Relaxed structures from a DFT study of the reaction Si-CH3 + HCl → Si-Cl + CH4 of one molecule with one Si-CH3 bond in hydrogenated amorphous silicon carbonitride (SiCN:H) with 39% H (modelled as Si36N22C28H54)

They can include metastable forms, forms that only their symmetry keeps from distorting, and reference structures, such as a clean host or a free molecule. Many lattices were held, and may come from another functional. Learned potentials proposed many of the starting structures, and made any amorphous part.

A cell of the film after the reaction, with the volatile product taken out (27 C, 1 Cl, 51 H, 22 N and 36 Si atoms), relaxed in r2SCAN+rVV10:
137
Lattice="11.2074 -0.1609 0 -0.1613 11.5685 -0.4409 -0.002 -0.445 11.0987" pbc="T T T"
C 5.465 8.271 -0.269
C 0.936 7.893 -0.192
Si 3.658 2.064 -0.035
H 0.022 8.433 0.098
N 3.272 3.75 0.211
N 8.053 6.748 0.165
N 6.456 10.877 0.223
C 5.559 2.306 0.329
Si 4.576 6.781 0.39
Si 7.355 5.205 0.455
H 6.197 0.222 0.732
N 5.64 5.378 0.676
H 1.469 7.575 0.698
H 9.986 10.547 0.684
N 8.979 10.473 0.798
Si 2.782 10.954 0.832
H 8.471 7.212 0.967
Si 5.719 9.569 0.995
Si 4.808 3.903 1.062
H 5.841 1.739 1.227
N 3.124 1.119 1.312
H 0.563 11.211 1.41
N 4.211 10.151 1.653
H 2.973 7.999 1.769
H 0.288 2.134 1.884
C 3.619 7.136 1.925
N 6.981 9.016 2.025
H 1.039 9.622 2.047
C 1.341 10.674 1.961
H 2.992 6.265 2.146
Cl 8.128 4.526 2.289
Si 8.489 9.784 2.351
H 0.046 4.639 2.619
H 6.82 8.166 2.562
H 10.361 10.822 2.61
H 9.428 8.666 2.66
C 4.209 3.545 2.763
H 4.239 7.354 2.791
Si 3.415 1.853 2.923
H 3.485 4.33 3.014
H 5.679 1.166 3.305
Si 0.389 2.445 3.336
Si 4.397 10.647 3.324
N 0.428 4.164 3.433
H 4.995 3.573 3.518
Si 1.532 11.327 3.715
C 4.727 0.884 3.775
H 1.199 7.139 3.763
H 5.72 7.365 3.847
H 9.336 2.002 3.902
N 8.409 10.747 3.905
C 1.928 1.677 4.085
H 3.784 6.025 4.144
N 10.222 1.579 4.182
N 2.911 10.444 4.241
Si 10.157 -0.147 4.334
N 5.745 10.003 4.283
H 7.112 1.832 4.661
C 1.264 6.75 4.79
N 0.172 11.061 4.822
H 5.083 4.628 4.913
Si 0.481 5.038 4.92
H 9.343 5.644 4.943
Si 5.673 8.38 4.935
Si 7.055 10.999 5.001
Si 3.084 6.714 5.224
H 8.124 8.126 5.285
H 0.702 7.452 5.421
Si 4.944 1.204 5.591
C 6.802 1.284 5.561
C 9.976 5.065 5.628
Si 2.164 2.466 5.836
H 9.52 4.076 5.75
C 3.974 8.303 5.765
C 7.261 7.878 5.919
Si 3.345 10.098 5.873
N 1.494 4.079 5.95
H 7.249 4.485 6.007
H 7.205 6.784 6.01
Si 4.825 4.308 6.331
C 3.976 2.575 6.421
H 9.467 1.825 6.534
H 9.964 5.567 6.602
N 4.623 -0.162 6.701
C 6.659 4.08 6.841
C 3.621 5.732 6.834
H 0.127 2.091 6.877
C 7.235 10.582 6.894
Si 0.687 -0.201 6.973
C 1.081 1.601 7.119
Si 7.178 2.273 7.092
C 2.006 10.349 7.144
H 1.563 9.361 7.299
Si 2.008 4.943 7.373
Si 4.135 7.43 7.389
H 10.083 9.643 7.403
C 8.928 1.796 7.489
Si 7.131 8.791 7.542
H 1.037 6.046 7.628
C 10.277 10.705 7.621
H 6.929 4.676 7.72
Si 5.798 -0.241 7.992
N 5.617 8.054 8.024
Si 8.781 0.048 8.199
Si 4.398 2.205 8.249
H 9.475 2.404 8.22
C 6.099 1.528 8.437
H 10.716 10.701 8.635
H 0.642 8.706 8.722
Si 1.53 2.188 8.812
N 1.981 3.887 8.765
N 3.209 8.049 8.771
Si 2.901 10.954 8.753
N 4.598 3.788 8.922
C 4.715 10.52 8.963
H 6.885 6.159 9.151
H 9.068 8.515 9.212
C 3.085 1.25 9.33
H 5.52 4.028 9.271
H 7.935 3.981 9.33
C 7.993 8.745 9.303
Si 4.747 8.713 9.355
H 3.237 6.544 9.633
Si 1.776 8.541 9.66
H 0.412 1.985 9.779
Si 3.25 4.25 9.887
C 8.319 0.376 10.039
Si 6.93 1.784 10.108
Si 7.148 7.259 10.118
H 5.1 -0.43 10.275
C 7.862 3.459 10.294
N 2.317 10.104 10.266
N 3.395 5.84 10.358
H 0.614 6.544 10.374
H 9.226 0.842 10.463
H 8.909 3.231 10.549
Si 7.947 10.309 10.51

A cell of the film with the gas or its products, at a minimum along the reaction's path (28 C, 1 Cl, 55 H, 22 N and 36 Si atoms), relaxed in r2SCAN+rVV10:
142
Lattice="11.2505 -0.0813 -0.3651 -0.0861 11.3931 0.3412 -0.3669 0.3356 11.7494" pbc="T T T"
Si 6.976 0.455 -0.083
C 9.376 3.946 0.111
Si 10.938 8.092 0.105
H 3.51 0.86 0.196
H 8.996 2.917 0.196
H 5.93 1.44 0.311
H 0.143 5.941 0.267
Si 3.983 6.376 0.321
Si 2.498 8.733 0.336
Si 5.398 9.055 0.354
H 9.255 9.668 0.444
N 9.444 8.698 0.672
Si 8.123 7.577 0.915
N 0.966 9.32 0.85
N 2.592 7.153 1.014
H 9.503 4.324 1.125
N -0.042 6.528 1.081
N 3.888 9.478 1.15
H 6.007 5.234 1.267
C 6.581 8.408 1.631
C 5.148 5.761 1.698
H 8.8 11.233 1.684
C 7.722 11.37 1.834
H 9.638 6.292 2.026
Si 1.324 6.747 2.122
H 7.714 0.837 2.171
H 4.565 5.015 2.257
N 8.701 6.631 2.266
Si 0.895 9.602 2.542
Si 5.713 7.158 2.835
H 9.295 9.413 2.781
Si 7.071 9.859 2.753
H -0.102 10.657 2.78
Si 3.914 9.374 2.925
H 10.971 4.657 2.994
N 0.517 8.008 3.098
H 1.981 1.177 3.245
N 2.114 5.736 3.246
H 4.147 3.04 3.356
N 2.373 9.984 3.372
H 5.251 11.417 3.38
H 9.673 1.099 3.53
H 9.361 4.247 3.572
H 1.759 4.864 3.636
N 4.189 7.729 3.576
C 8.609 9.282 3.637
C 5.405 10.342 3.558
C 10.426 4.249 3.847
Si 8.563 7.416 3.84
H 10.73 3.209 3.975
N 6.882 7.043 4.14
C 1.842 0.968 4.311
H 5.282 2.102 4.357
C 4.423 2.786 4.388
Si 3.043 6.67 4.413
C 9.339 0.7 4.494
H 8.283 0.966 4.627
H 0.841 1.33 4.57
H 6.053 4.957 4.562
H 5.434 10.205 4.649
Si 0.3 8.044 4.811
Si 9.509 10.238 4.933
Si 1.779 10.56 4.912
H 6.5 6.998 5.08
C 10.001 7.035 5.103
H 9.9 1.212 5.287
Si 2.974 2.042 5.272
Si 4.962 4.328 5.317
C 0.07 9.878 5.308
Si 10.506 5.255 5.418
N 1.89 7.551 5.379
N 1.898 3.352 5.519
N 3.638 5.476 5.545
H 0.977 3.007 5.782
H 8.272 4.58 6.124
Si 2.305 4.704 6.469
C 9.272 4.532 6.58
H 7.894 9.342 6.554
C 8.976 9.555 6.601
C 2.418 10.068 6.593
N 0.743 5.345 6.701
H 5.014 10.784 6.706
N 3.533 1.433 6.838
H 6.401 3.02 6.752
H 9.503 3.472 6.77
Si 9.877 7.905 6.829
C 5.577 3.719 6.985
H 6.779 6.099 7.049
Si 2.104 8.169 6.973
Si 0.613 10.069 7.127
H 0.67 6.044 7.445
Si 3.713 11.078 7.384
H 8.91 0.648 7.556
H 4.245 7.546 7.622
Si 4.208 2.758 7.827
C 0.413 8.304 7.79
H 6.372 8.458 7.934
Si 6.342 5.069 8.048
C 3.016 4.22 8.12
N 9.01 7.096 8.14
Si 9.299 10.638 8.086
Si 9.237 5.354 8.246
C 3.304 7.508 8.19
H 6.391 11.25 8.431
H 2.135 3.873 8.687
C -0.078 10.757 8.722
H 0.332 0.32 8.803
N 6.029 8.664 8.872
H 6.03 1.84 9.007
H 10.52 5.064 8.964
N 3.797 10.531 9.031
H 7.973 3.499 9.101
C 7.803 4.587 9.116
Si 3.586 5.772 9.051
N 5.323 5.901 9.175
C 4.973 1.932 9.288
Si 3.488 8.832 9.541
Si 0.436 9.045 9.506
C 8.415 9.863 9.531
Si 6.605 10.215 9.472
Si 8.845 8.012 9.656
Si 4.314 0.3 9.919
Si 5.912 7.336 9.997
H 4.942 2.631 10.135
N 10.515 8.213 10.166
H 2.44 1.748 10.416
N 1.957 9.02 10.355
H 8.926 10.347 10.369
H 7.565 1.506 10.769
C 2.98 5.478 10.809
C 2.854 0.875 10.94
Si 7.681 5.173 10.884
H 1.882 5.462 10.856
C 7.615 7.08 10.877
H 3.315 4.449 11.008
C 4.503 8.024 10.977
C 5.708 10.796 11.057
Cl 10.661 1.089 11.179
H 9.957 2.164 11.246
H 9.985 4.271 11.363
H 1.956 11.549 11.378
H 6.42 4.676 11.492

A cell of the film with the gas or its products, at a minimum along the reaction's path (28 C, 1 Cl, 55 H, 22 N and 36 Si atoms), relaxed in r2SCAN+rVV10:
142
Lattice="11.2505 -0.0813 -0.3651 -0.0861 11.3931 0.3412 -0.3669 0.3356 11.7494" pbc="T T T"
Si 6.999 0.453 -0.075
H 9.183 2.866 0.074
C 9.469 3.926 0.071
Si 10.937 8.072 0.119
H 3.546 0.868 0.206
H 5.94 1.426 0.317
H 0.147 5.928 0.285
Si 3.985 6.379 0.335
Si 2.519 8.743 0.344
Si 5.415 9.052 0.365
H 9.262 9.657 0.44
H 0.333 10.796 0.355
N 9.454 8.691 0.687
Si 8.133 7.564 0.923
N 0.967 9.349 0.863
N 2.593 7.169 1.029
H 9.566 4.249 1.108
N -0.026 6.524 1.096
N 3.903 9.482 1.163
H 6.007 5.233 1.26
C 6.594 8.401 1.641
C 5.153 5.757 1.705
H 8.812 11.241 1.692
C 7.733 11.364 1.847
H 9.632 6.25 2.039
Si 1.338 6.735 2.138
H 7.717 0.832 2.181
H 4.576 5.007 2.264
N 8.707 6.619 2.276
Si 0.911 9.592 2.585
Si 5.728 7.149 2.844
H 9.308 9.402 2.786
Si 7.088 9.854 2.761
H -0.086 10.651 2.794
Si 3.934 9.368 2.939
H 11 4.628 3.003
N 0.533 7.998 3.107
H 1.982 1.171 3.261
N 2.133 5.726 3.255
H 4.163 3.033 3.366
N 2.394 9.977 3.39
H 5.269 11.409 3.396
H 9.685 1.09 3.538
H 9.381 4.245 3.57
H 1.784 4.852 3.644
N 4.203 7.723 3.587
C 8.624 9.271 3.644
C 5.423 10.334 3.572
Si 8.576 7.406 3.849
C 10.442 4.236 3.855
H 10.729 3.191 3.991
N 6.894 7.035 4.152
C 1.855 0.96 4.328
H 5.299 2.098 4.368
C 4.438 2.78 4.398
Si 3.059 6.663 4.426
C 9.354 0.688 4.501
H 8.296 0.952 4.635
H 0.855 1.319 4.597
H 6.066 4.952 4.57
H 5.454 10.194 4.662
Si 0.313 8.032 4.825
Si 9.523 10.228 4.939
Si 1.797 10.554 4.931
H 6.51 7 5.09
C 10.016 7.024 5.11
H 9.913 1.201 5.295
Si 2.99 2.036 5.283
Si 4.977 4.322 5.329
C 0.086 9.866 5.313
Si 10.519 5.243 5.425
N 1.904 7.543 5.39
N 1.915 3.348 5.526
N 3.652 5.47 5.557
H 0.993 3.004 5.784
H 8.28 4.583 6.123
Si 2.319 4.696 6.481
C 9.278 4.526 6.582
H 7.907 9.327 6.556
C 8.989 9.542 6.605
C 2.432 10.059 6.609
N 0.755 5.334 6.71
H 5.025 10.777 6.715
N 3.547 1.427 6.849
H 6.414 3.017 6.766
H 9.5 3.464 6.77
Si 9.889 7.893 6.838
C 5.589 3.716 6.996
Si 2.117 8.159 6.986
H 6.778 6.102 7.073
Si 0.624 10.059 7.136
Si 3.727 11.073 7.397
H 0.677 6.023 7.463
H 8.915 0.634 7.561
H 4.257 7.535 7.64
Si 4.224 2.752 7.838
C 0.426 8.294 7.8
H 6.374 8.438 7.952
C 3.027 4.211 8.134
Si 6.352 5.062 8.068
Si 9.306 10.625 8.092
N 9.025 7.086 8.15
C 3.313 7.5 8.206
Si 9.249 5.341 8.251
H 6.399 11.229 8.435
H 2.144 3.861 8.697
C -0.07 10.749 8.725
H 0.333 0.311 8.81
N 6.03 8.647 8.889
H 6.056 1.83 8.997
H 10.538 5.054 8.956
N 3.812 10.528 9.043
H 7.991 3.49 9.106
C 7.817 4.578 9.123
Si 3.593 5.763 9.069
N 5.329 5.885 9.2
C 5.003 1.925 9.29
Si 0.447 9.041 9.512
C 8.423 9.845 9.533
Si 6.616 10.199 9.48
Si 3.505 8.83 9.552
Si 8.855 8 9.663
Si 4.342 0.298 9.928
Si 5.924 7.319 10.018
H 4.984 2.624 10.138
N 10.529 8.215 10.181
H 2.472 1.756 10.426
N 1.968 9.03 10.368
H 8.929 10.338 10.367
H 7.583 1.501 10.777
C 2.977 5.48 10.826
C 2.889 0.884 10.95
Si 7.734 5.145 10.901
H 1.879 5.462 10.869
C 7.633 7.063 10.89
H 3.312 4.451 11.032
C 4.511 8.02 10.993
C 5.728 10.788 11.066
Cl 10.617 0.819 11.152
H 10.079 4.321 11.332
H 1.991 11.56 11.383
H 6.483 4.643 11.53

A cell of the film with the gas or its products, at a minimum along the reaction's path (28 C, 1 Cl, 55 H, 22 N and 36 Si atoms), relaxed in r2SCAN+rVV10:
142
Lattice="11.2505 -0.0813 -0.3651 -0.0861 11.3931 0.3412 -0.3669 0.3356 11.7494" pbc="T T T"
Si 7.115 0.43 -0.197
Cl 9.769 3.874 -0.086
Si 11.035 8.081 0.013
H 3.627 0.851 0.11
H 6.08 1.428 0.189
H 0.195 5.906 0.211
Si 4.066 6.373 0.227
Si 2.591 8.734 0.244
Si 5.497 9.041 0.259
H 9.313 9.634 0.33
N 9.531 8.674 0.569
Si 8.223 7.542 0.823
N 1.057 9.323 0.752
N 2.688 7.159 0.926
N 0.057 6.536 1.001
H 6.109 5.262 1.118
N 3.989 9.472 1.055
C 6.68 8.38 1.53
C 5.245 5.751 1.582
H 8.923 11.176 1.578
C 7.845 11.322 1.72
H 9.701 6.192 1.925
H 8.246 2.934 1.96
Si 1.42 6.747 2.032
H 7.844 0.788 2.054
H 4.697 4.97 2.128
H 6.477 2.884 2.185
N 8.793 6.597 2.169
Si 0.997 9.605 2.446
C 7.422 3.22 2.614
Si 7.179 9.831 2.646
H 7.416 4.306 2.714
Si 5.808 7.137 2.736
H 9.4 9.379 2.684
H 0.006 10.671 2.679
Si 4.017 9.364 2.831
N 0.618 8.015 3.006
N 2.217 5.731 3.148
H 2.054 1.178 3.17
H 4.191 3.028 3.279
H -0.104 4.706 3.261
N 2.478 9.985 3.279
H 5.369 11.403 3.268
H 9.518 4.278 3.425
H 9.705 1.097 3.457
H 1.848 4.869 3.544
N 4.29 7.716 3.486
C 8.71 9.252 3.538
C 5.516 10.327 3.453
H 7.563 2.767 3.598
C 10.567 4.246 3.738
Si 8.664 7.387 3.74
H 10.823 3.194 3.879
N 6.982 7.008 4.04
C 1.914 0.956 4.233
H 5.327 2.087 4.272
C 4.475 2.776 4.309
Si 3.136 6.66 4.324
C 9.411 0.668 4.42
H 0.908 1.305 4.494
H 6.099 4.971 4.479
H 5.55 10.199 4.545
H 8.352 0.902 4.586
Si 0.396 8.037 4.716
Si 9.603 10.213 4.835
Si 1.874 10.549 4.821
H 6.592 6.995 4.977
C 10.102 7.02 5.003
H 9.978 1.179 5.208
Si 3.036 2.032 5.2
Si 5.026 4.317 5.229
C 0.165 9.865 5.216
Si 10.608 5.241 5.311
N 1.984 7.543 5.287
N 1.961 3.338 5.455
N 3.707 5.464 5.466
H 1.039 2.999 5.717
H 8.347 4.604 5.969
C 9.338 4.523 6.44
Si 2.381 4.693 6.393
H 7.987 9.312 6.45
C 9.068 9.528 6.501
C 2.512 10.055 6.504
H 9.539 3.455 6.619
N 0.824 5.341 6.626
H 5.104 10.785 6.612
H 6.48 3.01 6.652
Si 9.975 7.885 6.729
N 3.61 1.419 6.759
C 5.654 3.705 6.889
Si 2.198 8.155 6.882
H 6.833 6.105 6.956
Si 0.706 10.057 7.035
Si 3.804 11.067 7.295
H 0.748 6.046 7.364
H 8.99 0.619 7.458
H 4.342 7.528 7.533
Si 4.292 2.743 7.741
C 0.508 8.293 7.697
H 6.506 8.416 7.849
Si 6.416 5.058 7.944
C 3.101 4.204 8.04
N 9.107 7.072 8.038
Si 9.386 10.611 7.984
Si 9.33 5.325 8.115
C 3.398 7.491 8.1
H 6.488 11.217 8.328
H 2.221 3.856 8.609
C 0.008 10.742 8.631
H 0.413 0.306 8.713
H 10.611 5.017 8.814
N 6.136 8.63 8.776
H 6.125 1.82 8.904
N 3.897 10.514 8.94
H 8.056 3.478 8.977
C 7.89 4.565 8.983
Si 3.668 5.755 8.969
N 5.411 5.866 9.106
C 5.071 1.915 9.194
Si 3.58 8.819 9.449
Si 0.53 9.03 9.413
C 8.509 9.836 9.434
Si 6.698 10.188 9.375
Si 8.949 7.984 9.555
Si 4.413 0.285 9.831
Si 6.001 7.312 9.906
H 5.05 2.612 10.043
N 10.613 8.195 10.072
H 2.562 1.762 10.336
N 2.051 9.012 10.262
H 9.026 10.319 10.27
H 7.72 1.449 10.65
Si 7.786 5.149 10.733
C 3.052 5.476 10.722
H 1.954 5.472 10.766
C 7.719 7.037 10.781
C 2.954 0.875 10.855
H 3.375 4.444 10.929
C 4.597 8.012 10.881
C 5.809 10.777 10.959
H 2.039 11.568 11.3
H 6.645 4.569 11.473

A cell of the film after the reaction, with the volatile product taken out (27 C, 1 Cl, 51 H, 22 N and 36 Si atoms), relaxed in r2SCAN+rVV10:
137
Lattice="11.2505 -0.0813 -0.3651 -0.0861 11.3931 0.3412 -0.3669 0.3356 11.7494" pbc="T T T"
Si 7.129 0.42 -0.191
Si 11.042 8.051 0.023
H 3.637 0.835 0.12
Cl 9.629 3.824 0.066
H 6.11 1.441 0.18
H 0.193 5.87 0.22
Si 4.087 6.344 0.238
Si 2.6 8.701 0.252
Si 5.505 9.024 0.269
H 9.332 9.616 0.349
N 9.541 8.652 0.581
Si 8.228 7.527 0.837
N 1.067 9.289 0.762
N 2.699 7.123 0.931
N 0.06 6.502 1.009
N 3.993 9.447 1.062
H 6.116 5.199 1.186
C 6.688 8.371 1.542
C 5.255 5.727 1.613
H 8.926 11.192 1.608
C 7.845 11.328 1.741
H 9.689 6.158 1.945
Si 1.427 6.716 2.038
H 7.833 0.802 2.067
H 4.672 4.98 2.17
N 8.788 6.581 2.185
Si 1.005 9.575 2.454
H 9.407 9.368 2.693
Si 7.184 9.823 2.66
H 0.012 10.642 2.683
Si 5.82 7.124 2.751
Si 4.022 9.344 2.837
H 11.103 4.556 2.905
N 0.627 7.986 3.014
H 2.083 1.144 3.163
N 2.219 5.707 3.162
H 4.254 3.001 3.267
N 2.483 9.957 3.286
H 5.364 11.386 3.279
H 9.762 1.066 3.451
H 9.471 4.23 3.456
N 4.297 7.7 3.49
C 8.717 9.239 3.547
C 5.517 10.312 3.463
H 1.864 4.836 3.553
C 10.527 4.2 3.76
Si 8.668 7.373 3.755
H 10.779 3.149 3.922
N 6.984 7.011 4.062
C 1.946 0.934 4.229
H 5.391 2.069 4.271
C 4.53 2.75 4.3
Si 3.15 6.64 4.327
C 9.433 0.658 4.412
H 8.375 0.918 4.548
H 0.945 1.298 4.49
H 6.161 4.924 4.473
H 5.548 10.182 4.554
Si 0.407 8.012 4.724
Si 9.612 10.199 4.844
Si 1.885 10.527 4.828
H 6.593 7.003 4.998
C 10.11 6.998 5.014
H 9.992 1.169 5.207
Si 3.08 2.008 5.185
Si 5.068 4.295 5.226
C 0.175 9.845 5.224
Si 10.612 5.215 5.322
N 1.998 7.52 5.295
N 2.008 3.322 5.426
N 3.746 5.445 5.458
H 1.081 2.983 5.672
H 8.375 4.554 6.029
Si 2.412 4.671 6.379
C 9.374 4.498 6.486
H 7.997 9.296 6.461
C 9.078 9.511 6.511
C 2.522 10.035 6.512
N 0.848 5.307 6.61
H 5.118 10.75 6.624
H 6.505 2.986 6.662
H 9.599 3.436 6.671
Si 9.984 7.864 6.74
N 3.638 1.4 6.752
C 5.681 3.685 6.895
Si 2.209 8.135 6.889
H 6.878 6.073 6.959
Si 0.717 10.035 7.044
Si 3.818 11.045 7.302
H 0.771 6.002 7.358
H 9.005 0.601 7.467
H 4.353 7.515 7.538
Si 4.313 2.724 7.74
C 0.518 8.269 7.705
H 6.504 8.415 7.855
C 3.121 4.187 8.032
Si 6.444 5.037 7.951
Si 9.398 10.593 7.995
N 9.115 7.056 8.053
C 3.411 7.474 8.106
Si 9.351 5.313 8.154
H 6.5 11.21 8.345
H 2.239 3.841 8.597
C 0.019 10.719 8.64
H 0.427 0.282 8.725
N 6.145 8.623 8.787
H 6.134 1.804 8.921
H 10.629 5.023 8.871
N 3.904 10.498 8.95
H 8.077 3.458 9.009
C 7.909 4.544 9.014
Si 3.69 5.737 8.967
N 5.431 5.859 9.095
C 5.077 1.899 9.201
Si 0.539 9.006 9.422
C 8.52 9.821 9.448
Si 6.709 10.178 9.39
Si 3.59 8.8 9.458
Si 8.956 7.968 9.569
Si 4.419 0.269 9.84
Si 6.012 7.301 9.91
H 5.048 2.599 10.048
N 10.621 8.173 10.082
H 2.565 1.742 10.348
N 2.061 8.986 10.27
H 9.04 10.304 10.282
H 7.749 1.409 10.649
C 3.086 5.446 10.725
Si 7.749 5.132 10.759
H 1.988 5.427 10.774
C 7.723 7.022 10.795
C 2.962 0.857 10.867
H 3.423 4.417 10.925
C 4.609 7.992 10.891
C 5.815 10.764 10.973
H 2.05 11.546 11.315
H 6.548 4.594 11.429

A cell of the film with the gas or its products, at a minimum along the reaction's path (28 C, 1 Cl, 55 H, 22 N and 36 Si atoms), relaxed in r2SCAN+rVV10:
142
Lattice="11.2505 -0.0813 -0.3651 -0.0861 11.3931 0.3412 -0.3669 0.3356 11.7494" pbc="T T T"
Si 6.982 0.377 0.019
C 9.384 3.876 0.236
Si 10.96 8.013 0.199
H 3.519 0.776 0.289
H 5.931 1.35 0.422
H 9.011 2.851 0.375
H 0.156 5.857 0.364
Si 4.005 6.295 0.416
Si 2.52 8.651 0.429
Si 5.419 8.973 0.449
H 9.278 9.588 0.532
N 9.466 8.619 0.766
N 0.989 9.24 0.944
Si 8.146 7.497 1.008
N 2.614 7.072 1.107
H 9.505 4.3 1.233
N -0.021 6.451 1.176
N 3.909 9.397 1.243
H 6.029 5.152 1.362
C 6.603 8.328 1.725
C 5.171 5.68 1.793
H 8.82 11.147 1.766
C 7.744 11.29 1.926
H 9.664 6.22 2.122
Si 1.346 6.667 2.215
H 7.745 0.755 2.264
H 4.587 4.935 2.353
N 8.725 6.554 2.361
Si 0.918 9.521 2.636
Si 7.093 9.779 2.847
Si 5.735 7.077 2.929
H 9.317 9.333 2.874
H -0.078 10.58 2.869
Si 3.936 9.294 3.018
H 10.999 4.564 3.091
N 0.539 7.929 3.192
H 2.006 1.095 3.338
N 2.135 5.655 3.34
H 4.17 2.96 3.451
N 2.396 9.904 3.466
H 5.272 11.338 3.472
H 9.693 1.02 3.626
H 9.383 4.173 3.663
H 1.781 4.784 3.73
N 4.211 7.649 3.67
C 8.63 9.203 3.731
C 5.427 10.263 3.651
C 10.446 4.166 3.944
Si 8.585 7.337 3.934
H 10.738 3.123 4.078
N 6.904 6.963 4.234
C 1.865 0.887 4.404
H 5.304 2.022 4.452
C 4.445 2.706 4.483
Si 3.065 6.59 4.507
C 9.361 0.619 4.59
H 8.305 0.885 4.725
H 0.864 1.251 4.661
H 6.077 4.876 4.659
H 5.456 10.126 4.741
Si 0.322 7.964 4.905
Si 9.531 10.158 5.027
Si 1.801 10.48 5.005
H 6.522 6.917 5.174
C 10.023 6.955 5.196
H 9.923 1.131 5.382
Si 2.996 1.962 5.366
Si 4.985 4.247 5.413
C 0.092 9.797 5.4
Si 10.527 5.174 5.513
N 1.912 7.471 5.473
N 1.919 3.272 5.612
N 3.66 5.395 5.638
H 0.998 2.928 5.871
H 8.294 4.499 6.221
Si 2.326 4.623 6.562
H 7.915 9.258 6.645
C 9.294 4.451 6.676
C 8.996 9.473 6.694
C 2.439 9.987 6.687
H 6.421 2.937 6.848
N 0.764 5.264 6.795
H 5.035 10.705 6.801
N 3.554 1.352 6.932
H 9.526 3.391 6.864
Si 9.899 7.823 6.923
C 5.598 3.637 7.081
H 6.803 6.016 7.144
Si 2.125 8.088 7.067
Si 0.634 9.987 7.219
H 0.691 5.962 7.541
Si 3.734 10.998 7.478
H 8.93 0.566 7.652
H 4.267 7.464 7.715
Si 4.228 2.678 7.922
C 0.435 8.222 7.883
H 6.388 8.38 8.028
Si 6.365 4.988 8.144
C 3.037 4.139 8.214
N 9.032 7.014 8.235
Si 9.319 10.555 8.179
Si 9.26 5.272 8.343
C 3.325 7.427 8.284
H 6.411 11.171 8.527
H 2.155 3.793 8.78
C -0.058 10.676 8.812
N 6.045 8.585 8.967
H 6.045 1.759 9.106
H 10.543 4.982 9.061
Si 3.608 5.691 9.145
N 3.817 10.451 9.124
H 7.994 3.416 9.193
C 7.826 4.504 9.213
H 0.266 11.632 9.233
N 5.345 5.821 9.268
C 4.989 1.852 9.386
Si 3.511 8.751 9.634
Si 0.458 8.964 9.599
C 8.434 9.781 9.623
Si 6.625 10.135 9.567
Si 8.867 7.93 9.75
Si 5.934 7.255 10.091
H 4.957 2.551 10.233
N 10.537 8.136 10.26
N 1.979 8.939 10.448
Si 4.242 11.612 10.355
H 2.452 1.667 10.508
H 8.947 10.262 10.461
H 7.558 1.449 10.87
C 3.003 5.397 10.903
C 2.864 0.792 11.032
Si 7.702 5.088 10.983
H 1.905 5.38 10.951
C 7.636 6.998 10.971
H 9.691 1.871 11.073
H 3.338 4.367 11.101
C 4.524 7.943 11.072
Cl 10.623 0.997 11.197
C 5.725 10.718 11.151
H 9.998 4.165 11.503
H 1.966 11.464 11.468
H 6.431 4.598 11.578
